Relaxed structures: Fm-3m Co2FeAl(110) on F-43m BAs(110)

2 cells of Co2FeAl(110) on 3 of BAs(110), with [001] along [1-1-2]; the film is strained by +3.7% and +3.7% in the plane and −4.1% along its normal. The learned potential PET-MAD placed the film on the substrate, for up to three pairs of terminations. DFT then relaxed up to 6 Å on each side of the interface, with the rest of the substrate held and the rest of the film rigid, and the same atoms of each slab alone.

The interface (12 Al, 42 As, 42 B, 24 Co and 12 Fe atoms), relaxed in r2SCAN+rVV10:
132
Lattice="3.3803 4.7805 0 -6.7606 4.7805 0 0 0 48" pbc="T T F"
As -0.003 1.116 7.192
As -3.384 5.897 7.192
As -0.003 5.897 7.192
B -1.693 2.119 7.719
B -5.073 6.899 7.719
B -1.693 6.899 7.719
As -5.071 3.611 9.034
As -1.69 3.611 9.034
As 1.69 3.611 9.034
B -3.381 4.776 9.018
B -0.001 4.776 9.018
B -3.381 9.556 9.018
As 0.003 1.188 10.72
B -1.688 2.383 10.736
As -3.378 5.969 10.72
As 0.003 5.969 10.72
B -5.068 7.164 10.736
B -1.688 7.164 10.736
B 0 0 12.412
As -5.07 3.585 12.412
As -1.69 3.585 12.412
As 1.69 3.585 12.412
B -3.38 4.78 12.412
B 0 4.78 12.412
As 0 1.195 14.102
B -1.69 2.39 14.102
B 1.69 2.39 14.102
As -3.38 5.976 14.102
As 0 5.976 14.102
B -1.69 7.171 14.102
B 0 0 15.792
As -5.07 3.585 15.792
As -1.69 3.585 15.792
As 1.69 3.585 15.792
B -3.38 4.78 15.792
B 0 4.78 15.792
As 0 1.195 17.482
B -1.69 2.39 17.482
B 1.69 2.39 17.482
As -3.38 5.976 17.482
As 0 5.976 17.482
B -1.69 7.171 17.482
B 0 0 19.172
As -5.07 3.585 19.172
As -1.69 3.585 19.172
As 1.69 3.585 19.172
B -3.38 4.78 19.172
B 0 4.78 19.172
As 0 1.195 20.863
B -1.69 2.39 20.863
B 1.69 2.39 20.863
As -3.38 5.976 20.863
As 0 5.976 20.863
B -1.69 7.171 20.863
B 0 0 22.553
As -5.07 3.585 22.553
As -1.69 3.585 22.553
As 1.69 3.585 22.553
B -3.38 4.78 22.553
B 0 4.78 22.553
As 0 1.195 24.243
B -1.69 2.39 24.243
B 1.69 2.39 24.243
As -3.38 5.976 24.243
As 0 5.976 24.243
B -1.69 7.171 24.243
As -1.682 3.59 25.931
As 1.692 3.588 25.936
B -3.391 4.775 25.941
B 0.011 4.777 25.916
As -1.7 8.369 25.906
B 0 0.01 25.954
B -1.699 7.114 27.511
B -1.675 2.373 27.598
B 1.691 2.396 27.613
As -3.404 5.972 27.65
As 0.015 5.996 27.583
As 0.016 1.177 27.706
As -1.689 3.66 29.247
B -0.025 4.863 29.232
As -1.654 8.211 29.212
B -3.429 4.79 29.344
As 1.624 3.551 29.389
B -6.679 4.738 29.426
Co -0.912 6.979 31.2
Al -1.725 2.215 31.315
Co 0.846 2.299 31.269
Al -5.085 4.746 31.34
Co -2.617 4.669 31.281
Fe -0.009 4.687 31.305
Co 2.569 4.717 31.275
Fe -3.382 6.978 31.264
Fe -0.01 1.081 33.239
Fe -3.418 3.444 33.21
Co -0.867 3.458 33.212
Al 1.677 3.466 33.242
Al -1.701 5.844 33.231
Co 0.822 5.836 33.222
Co -4.217 5.883 33.229
Co -2.559 8.222 33.201
Al -1.711 2.269 35.192
Co 0.825 2.269 35.189
Al -5.09 4.657 35.182
Co -2.562 4.651 35.173
Fe -0.023 4.658 35.194
Co 2.517 4.667 35.183
Co -0.861 7.047 35.181
Fe -3.393 7.053 35.197
Fe -0.022 1.076 37.146
Fe -3.402 3.466 37.146
Co -0.867 3.466 37.146
Al 1.668 3.466 37.146
Co -4.247 5.857 37.146
Al -1.712 5.857 37.146
Co 0.823 5.857 37.146
Co -2.557 8.247 37.146
Al -1.712 2.271 39.059
Co 0.823 2.271 39.059
Al -5.092 4.661 39.059
Co -2.557 4.661 39.059
Fe -0.022 4.661 39.059
Co 2.513 4.661 39.059
Fe -3.402 7.052 39.059
Co -0.867 7.052 39.059
Fe -0.022 1.076 40.972
Fe -3.402 3.466 40.972
Co -0.867 3.466 40.972
Al 1.668 3.466 40.972
Co -4.247 5.857 40.972
Al -1.712 5.857 40.972
Co 0.823 5.857 40.972
Co -2.557 8.247 40.972

The strained slab of Fm-3m Co2FeAl(110) alone (12 Al, 24 Co and 12 Fe atoms), relaxed in r2SCAN+rVV10:
48
Lattice="3.3803 4.7805 0 -6.7606 4.7805 0 0 0 23.04" pbc="T T F"
Al -1.657 2.367 6.589
Co 0.865 2.392 6.585
Al -5.017 4.785 6.589
Co -2.473 4.753 6.585
Co 2.602 4.76 6.585
Co -0.82 7.18 6.585
Fe 0.047 4.776 6.709
Fe -3.34 7.157 6.709
Fe 0.044 1.186 8.544
Fe -3.337 3.576 8.544
Co -0.798 3.581 8.54
Co -2.495 8.351 8.54
Al 1.734 3.576 8.569
Co -4.181 5.968 8.555
Al -1.646 5.966 8.569
Co 0.888 5.965 8.555
Al -1.645 2.383 10.524
Co 0.886 2.377 10.511
Al -5.028 4.769 10.524
Co -2.493 4.767 10.511
Fe 0.044 4.772 10.527
Co 2.582 4.774 10.511
Fe -3.337 7.161 10.527
Co -0.799 7.165 10.511
Fe 0.044 1.186 12.477
Fe -3.336 3.576 12.477
Co -0.801 3.576 12.477
Al 1.734 3.576 12.477
Co -4.181 5.966 12.477
Al -1.646 5.966 12.477
Co 0.889 5.966 12.477
Co -2.491 8.356 12.477
Al -1.646 2.381 14.39
Co 0.889 2.381 14.39
Al -5.026 4.771 14.39
Co -2.491 4.771 14.39
Fe 0.044 4.771 14.39
Co 2.579 4.771 14.39
Fe -3.336 7.161 14.39
Co -0.801 7.161 14.39
Fe 0.044 1.186 16.303
Fe -3.336 3.576 16.303
Co -0.801 3.576 16.303
Al 1.734 3.576 16.303
Co -4.181 5.966 16.303
Al -1.646 5.966 16.303
Co 0.889 5.966 16.303
Co -2.491 8.356 16.303
